Relaxed structures: AgSi on amorphous Al2O3

The learned potential PET-MAD made the oxide and the electrode by melting and quenching. DFT then relaxed the atoms toward forces of 0.1 eV/Å.

A periodic stack of oxide and electrode (Ag39Al58O87Si39), relaxed in r2SCAN:
223
Lattice="10.5 0 0 0 10.5 0 0 0 27.8623" pbc="T T T"
Al 10.343 3.129 0.238
O 2.271 5.986 0.313
O 7.194 5.824 0.548
Al 0.58 6.198 0.591
O 9.467 1.669 0.901
O 1.655 3.065 0.863
O 6.9 3.197 1.01
O 4.863 1.368 1.063
O 4.355 4.248 1.066
Al 7.668 1.563 1.176
O 10.272 4.742 1.193
O 2.72 9.341 1.259
Al 5.314 10.085 1.313
Al 10.31 0.168 1.441
O 5.873 8.177 1.449
O 7.056 10.385 1.417
Al 3.157 5.356 1.725
Al 7.791 8.807 1.658
Al 5.303 2.925 1.793
O 0.581 7.462 1.851
O 1.225 0.865 2.158
Al 7.349 5.767 2.317
Al 2.127 8.123 2.362
O 9.388 9.428 2.35
O 3.421 6.959 2.509
Al 1.76 2.666 2.596
Al 2.769 0.106 2.708
O 8.128 7.325 2.659
Al 9.96 4.512 2.93
Al 5.086 7.394 2.924
O 4.525 10.079 2.91
O 7.873 1.707 2.999
O 8.233 4.432 3.019
O 2.438 4.478 3.099
O 5.79 5.787 3.087
Al 9.796 7.705 3.165
O 3.115 1.78 3.331
O 0.235 3.05 3.466
O 5.721 3.16 3.466
O 10.232 5.987 3.725
O 1.925 9.284 3.694
Al 7.495 3.17 4.067
Al 8.327 0.718 4.409
O 5.322 8.228 4.428
Al 5.262 4.533 4.547
Al 5.289 10.004 4.542
O 10.065 0.322 4.713
Al 2.729 4.927 4.878
O 10.256 8.088 4.87
O 6.912 10.415 4.865
Al 10.476 2.067 4.977
Al 3.208 1.928 5.114
O 4.2 5.922 5.078
Al 0.751 9.525 5.088
O 8.726 2.375 5.199
O 3.83 3.558 5.284
O 6.814 4.334 5.353
O 4.016 0.367 5.514
Al 10.413 6.356 5.455
O 1.557 2.04 5.607
O 1.482 5.688 5.754
Al 5.008 7.273 5.912
O 9.155 5.727 6.405
Al 7.482 5.43 6.582
O 1.611 9.547 6.561
O 6.441 6.775 6.69
O 4.205 8.413 6.898
Al 3.279 9.868 6.925
Ag 2.235 5.595 7.932
Si 7.616 1.954 8.075
Ag 5.37 0.926 8.199
Ag 3.355 2.897 8.191
Ag 8.454 10.017 8.337
Ag 6.025 3.77 8.45
Ag 5.937 8.708 8.546
Si 0.97 3.41 8.826
Ag 8.71 4.384 8.753
Ag 1.256 8.039 8.777
Si 9.68 1.956 9.105
Si 4.205 5.259 9.289
Ag 2.992 0.222 9.382
Si 0.368 5.633 9.656
Ag 6.517 6.173 9.718
Si 9.984 9.21 10.187
Ag 3.793 7.597 10.282
Si 2.207 2.326 10.604
Ag 6.812 10.462 10.602
Ag 4.832 2.159 10.727
Si 8.737 6.025 10.773
Ag 7.635 2.602 10.86
Si 9.57 0.854 11.152
Si 6.147 8.112 11.201
Si 1.8 9.195 11.155
Si 3.455 4.408 11.366
Si 1.281 5.324 11.797
Ag 4.261 10.024 11.793
Si 9.525 7.863 12.08
Si 0.804 1.813 12.374
Si 8.408 4.382 12.453
Ag 5.862 3.856 12.715
Si 1.286 7.444 12.751
Ag 8.517 10.052 13.049
Ag 6.196 1.094 13.136
Si 0.046 3.83 13.182
Si 7.339 7.728 13.212
Ag 3.432 2.144 13.294
Ag 4.418 7.555 13.399
Si 1.781 10.419 13.363
Si 3.872 5.077 13.787
Si 7.808 5.715 14.293
Ag 4.071 10.165 14.59
Si 6.414 9.345 14.671
Si 10.378 10.059 14.816
Ag 2.127 7.934 15.022
Si 5.931 2.513 15.218
Si 5.837 4.921 15.255
Ag 7.926 0.885 15.486
Si 2.779 3.701 15.457
Si 0.427 3.86 15.499
Si 9.466 5.846 16.016
Si 10.255 1.657 16.245
Ag 2.04 0.328 16.271
Ag 3.826 6.05 16.295
Si 4.023 1.876 16.446
Si 10.299 8.184 16.388
Ag 7.959 3.528 16.45
Si 7.026 8.635 16.765
Ag 4.092 8.8 17.104
Si 1.834 7.419 17.538
Ag 1.861 4.795 17.786
Ag 6.07 6.714 17.796
Ag 8.874 9.669 17.901
Si 8.351 5.588 18.12
Si 10.033 1.246 18.604
Ag 7.606 1.8 18.558
Si 5.082 1.861 18.578
Ag 1.778 2.108 18.585
Ag 6.083 10.013 18.605
Ag 1.034 9.683 18.752
Ag 6.259 4.222 18.891
Ag 9.81 3.744 18.96
Si 4.098 5.771 19.008
Ag 0.034 6.485 19.244
Si 3.635 3.542 19.338
Ag 3.493 0.183 19.546
Ag 2.978 7.93 19.638
O 3.293 3.459 21.02
Al 8.634 4.001 21.309
O 9.617 7.658 21.341
Al 2.218 1.952 21.399
O 6.995 4.521 21.37
O 1.578 6.308 21.433
O 7.135 9.738 21.378
O 6.539 7.341 21.528
O 3.983 8.503 21.471
O 8.627 2.226 21.611
Al 2.809 5.108 21.609
O 0.761 2.938 21.669
Al 8.078 8.208 21.776
Al 5.613 8.893 21.799
O 1.081 0.493 21.91
Al 7.548 0.867 22.08
Al 6.028 5.745 22.07
Al 10.178 1.53 22.338
Al 0.101 6.594 22.296
O 9.758 4.965 22.372
O 4.256 5.862 22.397
O 6.047 1.311 22.727
O 9.032 0.166 22.911
O 3.178 1.34 22.951
Al 3.71 7.727 23.108
Al 0.539 3.917 23.245
Al 2.044 0.001 23.274
O 2.233 4.471 23.255
O 2.317 8.768 23.461
O 8.042 8.137 23.574
O 5.211 8.772 23.576
Al 4.723 1.754 23.707
O 6.471 5.654 23.827
O 10.418 2.371 23.872
O 4.848 3.53 24.113
O 0.384 7.019 24.078
Al 3.593 4.936 24.249
Al 8.762 9.62 24.281
O 3.58 6.725 24.611
Al 6.478 4.074 24.664
Al 7.164 7.046 24.681
O 7.761 2.872 24.763
Al 1.178 8.521 24.833
O 1.177 10.393 24.814
O 10.472 4.525 24.936
O 7.288 10.268 24.96
Al 5.691 9.542 25.1
O 4.889 0.7 25.21
Al 9.68 2.96 25.39
Al 9.968 6.109 25.359
O 9.859 8.861 25.419
O 8.279 6.184 25.646
Al 7.641 1.326 25.666
O 9.34 1.103 25.815
O 6.223 7.989 25.887
O 3.172 4.837 26.017
Al 0.473 0.587 26.302
O 2.326 8.257 26.347
O 6.15 4.317 26.391
Al 3.212 6.626 26.424
O 0.695 2.48 26.553
O 4.01 2.667 26.864
Al 5.027 1.211 27.029
O 8.998 3.659 27.023
O 10.43 6.861 26.984
O 2.216 0.625 27.068
Al 4.524 4.455 27.12
Al 9.582 8.458 27.098
O 6.8 1.389 27.154
Al 2.343 2.372 27.251
O 4.734 6.414 27.349
Al 2.914 9.575 27.405
O 4.694 9.888 27.405
Al 7.463 4.291 27.57
Al 6.34 7.279 27.603
O 10.493 9.883 27.695
O 8.032 8.267 27.846

A periodic stack of oxide and electrode (Ag39Al58O87Si39), relaxed in r2SCAN:
223
Lattice="10.5 0 0 0 10.5 0 0 0 28.3346" pbc="T T T"
O 6.187 3.672 0.011
O 8.962 4.622 0.094
O 3.537 4.302 0.302
O 6.156 6.136 0.339
O 4.017 1.465 0.422
Al 2.861 5.94 0.442
Al 5.739 2.022 0.471
Al 2.843 2.737 0.736
Al 3.584 10.225 0.778
Al 7.329 4.91 0.92
O 1.153 6.254 0.857
O 1.8 10.091 0.88
Al 1.103 8.259 0.986
Al 5.638 7.784 1.094
Al 10.088 5.479 1.202
O 9.819 8.397 1.348
O 10.242 1.339 1.529
O 3.942 6.941 1.513
O 4.988 9.615 1.692
O 8.655 6.241 1.974
O 6.104 1.64 2.132
O 2.319 2.63 2.425
O 0.213 4.336 2.386
O 8.04 9.916 2.395
Al 0.521 2.599 2.473
O 7.261 4.266 2.562
O 6.615 7.757 2.563
O 1.902 8.098 2.628
Al 8.459 8.13 2.608
Al 6.313 10.404 2.679
Al 9.261 0.632 3.042
Al 3.201 6.88 3.138
Al 6.57 2.877 3.439
O 2.625 5.232 3.461
Al 8.013 5.623 3.611
O 7.863 1.579 3.842
O 10.393 1.823 3.889
O 4.803 3.15 4.032
Al 2.99 3.385 3.985
Al 0.79 5.166 4.012
Al 1.08 8.665 4.064
O 10.143 9.706 4.08
O 8.524 7.399 4.22
Al 6.035 7.833 4.32
O 5.964 9.732 4.253
O 4.194 7.573 4.438
O 9.497 5.025 4.514
O 6.407 6.016 4.492
O 0.895 6.934 4.671
O 1.364 3.691 4.908
O 7.165 3.558 5.134
O 2.259 9.502 5.131
O 3.146 1.906 5.422
Al 0.319 2.351 5.481
Al 7.812 1.904 5.636
Al 4.793 2.548 5.803
Al 6.354 4.946 5.888
Al 3.44 8.346 5.872
Al 9.829 9.995 5.883
Al 8.295 7.414 5.996
O 6.796 8.254 6.015
Al 6.371 10.043 5.982
O 8.232 0.157 6.057
O 6.079 1.362 6.086
Al 2.372 0.495 6.24
O 0.576 0.753 6.211
Al 9.214 4.616 6.203
O 9.323 2.857 6.289
Al 0.776 7.07 6.484
O 9.854 8.26 6.487
O 5.038 4.095 6.619
O 7.894 5.727 6.622
O 4.639 9.444 6.608
O 2.38 7.455 6.886
O 0.111 5.477 7.01
Si 4.65 9.416 8.367
Si 2.861 0.433 8.637
Si 0.595 4.954 8.669
Ag 2.191 2.981 8.827
Ag 4.465 4.599 8.83
Si 4.748 7.144 9.043
Si 6.773 9.904 9.238
Ag 8.333 1.28 9.294
Si 9.966 3.083 9.552
Ag 8.463 5.553 9.614
Ag 1.72 8.814 9.589
Ag 0.641 0.818 9.906
Ag 4.521 1.916 9.89
Si 6.979 7.603 9.934
Ag 9.27 9.105 9.928
Si 0.115 6.926 10.012
Ag 2.574 6.014 10.091
Si 5.746 0.089 11.262
Ag 7.83 3.292 11.276
Si 4.425 7.355 11.416
Si 0.559 3.697 11.509
Ag 3.098 3.668 11.7
Ag 5.525 4.925 11.738
Si 5.367 2.399 12.198
Si 10.171 5.855 12.173
Si 6.812 7.391 12.289
Ag 1.598 7.686 12.274
Si 3.997 9.478 12.395
Ag 9.692 1.322 12.476
Si 9.831 9.179 12.46
Ag 1.693 10.355 12.605
Si 7.24 1.065 12.85
Si 7.917 5.358 12.762
Si 1.575 2.221 13.091
Ag 3.502 5.999 13.447
Ag 10.183 3.853 14.019
Si 7.944 8.616 14.013
Si 1.039 6.104 14.215
Ag 4.776 3.514 14.338
Ag 4.202 0.729 14.381
Ag 5.192 8.244 14.374
Ag 10.174 10.163 14.806
Si 6.695 10.431 14.899
Si 7.548 4.979 15.113
Si 5.265 5.795 15.371
Ag 1.123 2.052 15.604
Ag 2.567 4.48 15.683
Si 8.411 7.124 15.778
Si 0.247 7.608 15.822
Ag 8.47 2.718 15.859
Ag 3.086 7.366 16.038
Si 3.783 2.303 16.483
Ag 10.461 4.763 16.704
Ag 1.556 9.723 16.676
Ag 4.526 9.757 16.67
Si 7.718 0.001 17.031
Si 9.938 0.82 17.112
Ag 5.511 7.049 17.525
Si 7.914 8.225 17.803
Si 0.983 6.95 17.969
Si 5.404 2.873 18.12
Ag 7.682 4.125 18.079
Si 2.937 0.757 18.182
Si 9.981 2.803 18.441
Ag 1.886 3.285 18.396
Ag 3.177 5.77 18.449
Ag 2.981 8.543 18.77
Si 6.864 1.13 18.93
Ag 5.759 9.292 19.09
Si 5.547 5.03 19.173
Ag 0.573 10.336 19.194
Ag 9.9 5.265 19.408
Si 9.864 7.907 19.382
Ag 7.446 6.521 19.643
Si 4.58 1.167 19.827
Si 3.859 3.589 20.013
Ag 8.349 10.007 20.177
Ag 8.247 2.607 20.337
O 3.438 8.775 21.169
O 1.119 0.214 21.404
O 1.446 5.318 21.433
O 6.514 7.741 21.464
O 10.115 2.641 21.752
O 6.46 3.126 21.849
O 4.462 6.123 21.946
Al 0.231 6.584 21.923
Al 4.815 7.943 21.863
Al 5.717 4.718 21.962
Al 2.072 9.434 22.047
Al 10.249 0.963 22.194
Al 0.654 3.881 22.285
Al 3.054 5.012 22.27
O 9.171 10.095 22.267
O 9.252 7.279 22.611
O 1.382 7.812 22.645
Al 7.491 7.144 22.75
O 2.237 3.432 22.921
O 6.973 0.776 23.323
Al 5.92 2.224 23.262
O 10.42 5.119 23.326
O 6.869 5.565 23.254
O 5.065 9.068 23.262
Al 9.283 8.864 23.446
O 4.697 3.926 23.516
O 2.283 10.205 23.697
O 4.403 1.34 23.905
O 10.003 1.279 24.029
O 2.972 5.86 23.996
O 7.63 8.409 24.011
Al 3.131 2.525 24.137
Al 2.046 7.333 24.218
Al 6.562 9.785 24.2
Al 3.954 9.978 24.311
Al 8.258 1.469 24.433
O 7.16 2.931 24.517
O 10.487 9.196 24.652
Al 7.079 4.665 24.773
Al 0.846 0.306 24.864
Al 4.139 4.913 24.905
Al 10.301 5.477 25.006
O 1.827 1.782 25.143
O 3.112 8.381 25.178
O 0.76 6.893 25.342
O 7.851 0.106 25.541
O 5.34 9.9 25.541
O 8.614 5.083 25.579
O 3.229 3.658 25.719
O 5.643 5.074 25.865
O 0.405 4.242 26.22
Al 1.683 3.027 26.343
Al 0.304 8.471 26.291
O 8.878 2.337 26.6
O 0.778 10.356 26.639
Al 9.243 3.966 26.829
Al 3.222 8.018 26.857
O 9.392 7.845 27.046
Al 8.14 0.88 27.06
Al 5.818 9.778 27.195
O 3.75 6.357 27.252
Al 5.139 5.064 27.636
O 1.645 8.084 27.595
O 6.48 0.854 27.738
O 4.184 9.214 27.736
O 1.484 2.314 27.991
O 9.184 10.475 28.088
O 6.846 8.687 28.195
Al 8.683 8.799 28.24
Al 0.481 0.6 28.293

A periodic stack of oxide and electrode (Ag39Al58O87Si39), relaxed in r2SCAN:
223
Lattice="10.5 0 0 0 10.5 0 0 0 28.3973" pbc="T T T"
O 4.812 2.261 0.139
O 4.193 5.183 0.165
O 10.381 7.201 0.19
Al 5.948 8.405 0.32
O 7.037 3.934 0.351
O 6.033 10.119 0.363
Al 5.344 3.929 0.61
O 0.559 1.48 0.725
Al 0.881 3.22 0.812
O 7.663 7.937 0.78
Al 2.631 5.215 0.994
Al 5.863 1.108 1.118
O 4.544 7.971 1.261
O 0.679 9.414 1.268
Al 8.131 3.298 1.507
O 9.887 3.791 1.596
O 7.549 1.589 1.728
O 2.433 3.531 1.7
Al 0.444 7.717 1.914
O 1.754 6.415 1.969
Al 0.85 0.43 2.187
O 5.097 3.864 2.416
O 9.393 6.787 2.511
Al 7.793 7.543 2.534
O 4.855 1.237 2.59
Al 3.604 2.644 2.732
O 2.414 0.843 2.834
O 6.284 6.604 2.811
O 7.963 4.37 2.944
Al 9.632 5.063 2.923
Al 4.674 7.439 2.892
Al 8.165 0.438 2.962
O 9.92 0.52 3.195
O 7.669 9.218 3.16
Al 6.292 4.876 3.3
Al 3.871 0.069 3.472
O 3.715 6.162 3.679
O 0.943 8.001 3.749
Al 1.889 6.4 3.782
O 4.343 8.913 3.881
O 0.498 5.213 4.028
O 3.096 3.067 4.391
O 7.843 1.044 4.554
O 7.861 7.243 4.949
O 0.133 2.399 4.955
O 6.376 4.825 5.014
Al 7.713 8.952 4.98
O 3.974 0.649 5.131
Al 9.716 0.85 5.09
Al 0.297 8.73 5.258
O 9.266 9.59 5.432
Al 1.671 3.012 5.515
O 1.079 10.29 5.528
Al 3.868 5.898 5.564
O 2.137 6.184 5.572
Al 4.821 8.865 5.704
O 6.355 9.733 5.745
Al 4.121 2.402 5.78
O 9.165 4.941 5.842
Al 0.418 5.651 5.877
Al 7.625 5.828 5.913
O 4.951 7.17 5.932
Al 2.574 0.262 6.223
O 5.842 2.357 6.245
Al 7.131 1.05 6.256
Al 9.707 3.305 6.287
O 4.173 4.296 6.357
O 0.038 7.381 6.428
O 8.842 1.83 6.598
O 0.825 4.081 6.642
Al 5.911 4.105 6.605
O 2.584 1.97 6.666
O 3.462 9.35 6.828
O 6.997 5.149 7.413
Si 0.089 7.572 8.19
Si 6.978 0.191 8.593
Si 3.402 9.132 8.561
Ag 3.733 4.669 9.045
Si 1.679 6.273 9.194
Si 4.327 7.1 9.169
Ag 6.632 8.141 9.222
Si 1.171 9.54 9.234
Ag 9.032 9.311 9.266
Si 4.798 0.245 9.496
Ag 0.113 1.342 9.717
Ag 2.917 1.921 9.695
Ag 6.447 5.416 9.723
Ag 1.018 3.949 9.815
Ag 9.167 6.317 9.934
Si 7.382 1.972 10.059
Si 5.203 2.941 10.253
Si 9.104 3.577 10.258
Si 1.23 7.727 11.02
Si 3.606 7.612 11.333
Si 8.107 0.342 11.63
Si 4.585 9.728 11.611
Ag 3.248 4.115 11.732
Si 7.327 6.864 11.683
Ag 0.013 9.937 11.745
Ag 1.477 2.032 12.138
Ag 5.92 4.499 12.331
Si 6.674 9.033 12.354
Ag 4.65 1.885 12.626
Ag 0.758 4.83 12.639
Si 9 3.804 12.683
Ag 9.767 7.3 12.68
Si 4.051 6.221 13.145
Si 8.131 1.794 13.509
Si 3.455 10.221 13.607
Si 7.88 5.645 13.662
Si 1.106 0.158 13.955
Ag 1.643 7.09 14.234
Ag 8.947 9.941 14.223
Ag 2.745 4.524 14.494
Ag 10.405 2.369 14.576
Si 4.075 8.079 14.616
Si 6.289 2.53 14.709
Si 6.216 9.301 14.754
Ag 2.725 1.876 14.914
Ag 5.663 5.078 15.054
Ag 10.286 5.125 15.261
Si 9.747 7.662 15.334
Si 4.94 0.703 15.383
Si 0.833 9.317 15.857
Ag 7.915 6.089 16.368
Si 7.906 8.834 16.479
Si 7.496 2.115 16.657
Ag 1.299 3.347 16.781
Ag 4.071 3.598 16.785
Ag 5.598 7.62 16.818
Ag 3.091 8.75 16.826
Ag 9.605 0.64 16.861
Ag 2.448 5.949 16.85
Si 9.234 3.599 17.293
Si 6.509 4.281 17.405
Ag 3.551 0.928 17.656
Ag 10.294 6.445 17.752
Si 1.198 9.957 18.149
Ag 7.178 0.148 18.272
Si 5.758 2.226 18.519
Ag 9.376 8.879 18.866
Ag 0.972 1.78 19.025
Si 4.402 8.326 19.007
Ag 4.163 5.86 19.081
Ag 1.897 7.665 19.166
Ag 1.411 4.788 19.316
Ag 7.096 6.854 19.266
Ag 3.588 3.114 19.51
Si 9.726 3.538 19.719
Si 6.064 4.353 19.705
Si 9.355 5.841 19.973
Si 6.26 9.178 19.97
O 9.069 2.695 21.214
Al 7.5 3.621 21.458
O 2.281 4.753 21.573
O 1.492 7.517 21.615
O 5.841 9.773 21.627
Al 2.779 6.375 21.879
O 6.275 2.361 22.084
O 4.376 7.119 22.097
O 1.134 2.022 22.186
Al 8.977 6.392 22.315
O 2.974 9.877 22.273
O 0.073 10.184 22.341
Al 4.5 8.844 22.418
Al 1.388 9.007 22.41
Al 6.573 0.663 22.509
Al 9.901 1.537 22.456
O 3.537 2.376 22.593
Al 2.061 3.472 22.644
O 8.3 0.545 22.677
O 7.892 4.934 22.678
O 8.452 8.008 22.682
Al 2.48 0.977 22.823
Al 9.082 9.507 23.13
Al 5.042 3.072 23.211
O 5.201 4.81 23.347
O 10.091 6.195 23.749
O 2.73 6.261 23.729
Al 4.58 6.477 23.949
O 5.783 0.44 24.074
Al 6.892 4.831 24.141
O 4.731 8.438 24.134
O 1.187 8.554 24.138
O 9.951 2.248 24.22
Al 1.195 6.801 24.299
O 6.892 3.032 24.397
O 1.893 3.583 24.443
O 1.864 0.665 24.461
O 6.394 6.413 24.752
O 9.431 9.781 24.868
O 4.591 2.838 24.974
Al 8.506 2.746 25.09
Al 1.168 2.105 25.313
Al 0.715 9.925 25.257
Al 5.942 1.699 25.357
O 8.531 4.5 25.443
Al 9.483 5.934 25.409
Al 5.14 9.589 25.447
Al 3.304 3.872 25.567
O 3.954 5.506 25.854
O 0.662 6.187 25.927
O 7.697 1.418 26.044
O 6.877 9.164 25.954
Al 6.916 7.391 26.067
Al 8.322 10.258 26.183
O 4.85 0.646 26.343
O 0.327 0.987 26.417
O 8.62 7.121 26.463
O 4.166 8.53 26.62
O 2.564 2.61 26.663
O 1.143 9.102 26.786
Al 4.226 6.568 27.254
Al 3.649 1.375 27.41
O 5.941 7.043 27.479
Al 2.738 8.898 27.524
Al 1.021 6.345 27.602
O 9.212 9.766 27.649
O 2.582 7.089 27.893
Al 0.548 10.498 27.932
Al 8.983 8.045 28.004
O 2.667 0.082 28.086
O 1.288 4.716 28.252

A periodic stack of oxide and electrode (Ag39Al58O87Si39), relaxed in r2SCAN:
223
Lattice="10.5 0 0 0 10.5 0 0 0 29.1102" pbc="T T T"
O 7.787 9.834 0.113
Al 3.626 1.437 0.204
O 4.443 3.025 0.184
O 5.577 7.717 0.408
Al 9.249 5.488 0.472
O 4.859 0.044 0.583
Al 9.678 9.826 0.577
O 8.698 3.746 0.669
Al 2.156 5.824 0.682
O 1.079 9.771 0.73
Al 6.043 3.413 0.765
Al 4.12 8.816 0.756
Al 6.554 0.187 1.002
O 9.736 1.027 1
O 6.945 1.917 1.039
O 0.43 5.416 1.055
O 8.113 6.532 1.163
O 2.83 7.349 1.273
Al 1.126 1.051 1.421
Al 6.472 6.62 1.574
Al 8.719 2.276 1.726
O 5.66 4.976 1.702
O 2.997 1.471 2.022
O 9.486 8.82 1.996
O 2.565 4.817 2.191
O 0.433 2.662 2.428
Al 0.822 4.396 2.546
O 4.044 9.09 2.577
O 6.784 9.894 2.649
Al 4.22 4.967 2.81
Al 3.101 7.661 2.977
Al 8.055 8.632 3.018
O 0.841 0.212 3.165
O 6.779 7.378 3.226
O 8.099 2.2 3.334
Al 0.234 9.07 3.252
Al 3.672 2.053 3.534
O 4.328 6.531 3.601
Al 5.252 9.8 3.639
O 1.543 7.93 3.796
O 4.554 3.615 3.863
O 5.119 1.037 3.953
Al 0.693 1.764 3.97
O 10.485 4.819 3.961
O 9.299 8.709 4.326
Al 6.892 1.569 4.397
O 2.226 2.522 4.535
Al 5.884 7.078 4.777
O 4.969 8.682 5.055
O 7.502 0.211 5.295
O 10.269 1.415 5.371
O 2.232 5.631 5.398
Al 1.582 7.209 5.493
O 6.574 2.809 5.649
Al 5.2 3.924 5.591
Al 10.233 5.05 5.641
O 5.918 5.534 5.646
Al 2.346 3.941 5.792
O 7.501 7.381 5.922
O 10.415 6.829 6.019
Al 9.121 8.06 5.957
Al 8.951 0.47 6.138
O 8.615 4.704 6.261
O 2.225 8.699 6.322
O 3.833 3.575 6.555
O 0.718 3.77 6.55
Si 4.04 8.733 6.63
O 9.793 9.508 6.786
Al 7.771 3.252 6.871
Al 7.313 5.868 6.902
Al 0.18 2.155 6.987
O 8.882 1.953 7.278
Al 1.026 9.686 7.562
O 1.131 0.917 7.669
Si 4.554 0.209 7.754
O 6.735 4.319 7.875
Ag 4.788 7.122 8.346
Ag 3.607 2.383 8.702
Si 6.265 9.329 8.855
Ag 6.243 1.516 9.137
Si 8.638 6.418 9.258
Si 6.947 4.574 9.613
Si 1.775 8.363 9.565
Ag 2.443 5.999 9.655
Ag 9.613 8.803 9.681
Si 3.712 9.748 9.742
Si 7.784 10.454 10.421
Ag 10.34 0.858 10.492
Si 0.073 5.677 10.513
Si 2.569 3.67 10.566
Ag 5.027 5.75 10.742
Ag 8.177 2.536 10.796
Ag 2.719 1.141 11.087
Si 0.208 3.292 11.07
Ag 5.446 8.519 11.109
Si 7.395 6.719 11.253
Ag 5.561 3.056 11.373
Si 1.282 9.536 11.554
Si 8.583 4.807 11.978
Ag 8.338 8.896 12.324
Si 3.295 6.849 12.385
Ag 6.396 0.467 12.539
Si 3.709 4.311 12.561
Si 0.908 6.597 12.659
Ag 3.637 9.406 13.008
Si 0.253 2.961 13.402
Ag 4.192 1.837 13.524
Ag 6.047 7.159 13.474
Si 0.108 8.645 13.502
Ag 1.342 0.639 13.705
Ag 8.929 1.183 13.764
Ag 6.064 4.093 14.125
Si 8.748 4.12 14.229
Si 0.648 5.086 14.505
Ag 3.484 5.66 14.717
Ag 8.383 8.118 14.936
Si 5.279 10.357 14.924
Ag 2.27 3.074 15.086
Ag 2.057 8.213 15.241
Si 4.541 8.137 15.614
Si 7.543 0.129 15.656
Si 5.883 6.131 15.826
Ag 10.313 10.03 15.78
Si 3.877 1.356 16.157
Ag 8.371 2.537 16.163
Si 9.513 4.941 16.426
Si 1.587 0.91 16.838
Ag 1.714 5.303 16.821
Ag 4.497 4.137 16.865
Si 7.934 6.637 16.911
Ag 10.488 7.403 17.137
Ag 3.382 9.46 17.619
Ag 8.371 9.085 17.737
Si 7.279 0.974 17.914
Ag 0.282 3.112 17.865
Ag 5.757 7.897 17.99
Si 5.065 1.897 18.141
Si 0.733 9.541 18.334
Ag 8.173 3.315 18.845
Ag 2.031 7.425 19.072
Si 1.218 1.22 19.195
Si 5.762 3.972 19.346
Si 1.718 4.848 19.25
Ag 7.433 6.022 19.352
Ag 9.219 0.688 19.655
Ag 4.44 6.186 19.753
Si 3.504 1.437 19.863
Ag 6.642 9.89 19.863
Si 4.238 8.742 19.969
Si 3.591 3.77 20.301
O 9.155 5.915 20.91
Ag 6.603 2.014 20.953
Al 0.067 4.834 21.087
Si 4.74 0.164 21.421
O 0.234 3.251 21.981
O 3.421 3.959 22.031
Al 9.737 7.151 21.999
O 9.089 0.701 22.149
O 0.014 8.71 22.129
O 0.644 5.985 22.373
Al 1.901 2.905 22.655
O 6.195 5.829 22.662
O 1.975 1.212 22.773
Al 9.371 2.306 22.75
O 8.066 3.465 22.757
O 8.317 7.948 22.874
Al 4.612 5.012 22.956
Al 9.025 9.725 23.123
O 3.583 6.342 23.536
Al 1.077 8.813 23.51
O 2.768 9.193 23.477
Al 3.345 0.499 23.616
Al 7.122 4.569 23.612
Al 6.928 7.174 23.6
Al 1.836 5.825 23.686
O 1.787 4.059 23.998
O 5.531 3.897 24.087
O 5.704 8.265 24.205
Al 3.89 8.051 24.285
O 7.671 10.266 24.297
O 10.376 9.746 24.418
O 1.242 7.29 24.476
O 3.502 2.15 24.581
O 9.5 2.13 24.562
O 7.61 5.91 24.787
O 4.332 10.273 25.039
Al 6.084 9.944 25.061
Al 5.068 2.58 25.243
Al 8.176 1.212 25.491
Al 2.604 3.604 25.54
O 6.394 1.475 25.579
O 10.095 5.077 25.696
Al 10.123 3.288 25.786
O 2.286 5.444 25.915
Al 0.731 6.493 26.032
O 9.794 7.618 26.036
O 3.513 8.022 26.014
Al 10.191 9.404 26.129
O 1.246 2.662 26.342
Al 8.627 6.29 26.279
O 4.187 3.576 26.458
O 8.722 10.353 26.574
O 8.732 2.703 26.801
Al 3.958 9.707 26.784
O 5.767 9.272 26.908
O 1.198 10.105 26.886
Al 3.148 6.559 27.06
O 4.943 6.172 27.241
O 7.537 7.495 27.226
Al 1.817 1.254 27.297
O 3.547 0.867 27.45
O 1.459 7.169 27.622
Al 5.848 7.595 27.656
Al 8.167 9.087 27.69
O 8.874 5.346 27.845
Al 4.615 4.425 27.927
Al 8.133 3.752 28.031
O 9.909 8.869 28.205
O 6.426 4.068 28.265
Al 1.383 8.873 28.302
O 3.255 8.913 28.333
O 3.1 5.268 28.476
O 1.796 1.708 28.993
